Relaxed crystal structures

Mg3Cr2O6 (C2/m), relaxed in r2SCAN+U:
{"group": "C2/m", "cell": {"a": 5.115, "b": 8.832, "c": 5.049, "beta": 109.99}, "sites": [["Cr", "4g", 0, 0.1687, 0], ["Mg", "2c", 0, 0, 0.5], ["Mg", "4h", 0, 0.6573, 0.5], ["O", "4i", 0.2263, 0, 0.254], ["O", "8j", 0.2642, 0.3193, 0.248]]}

MgCr2O4 (P2/m), relaxed in r2SCAN+U:
{"group": "P2/m", "cell": {"a": 4.91, "b": 2.96, "c": 5.121, "beta": 107.51}, "sites": [["Cr", "1a", 0, 0, 0], ["Cr", "1e", 0.5, 0.5, 0], ["Mg", "1f", 0, 0.5, 0.5], ["O", "2m", 0.7433, 0, 0.2307], ["O", "2n", 0.2235, 0.5, 0.2158]]}
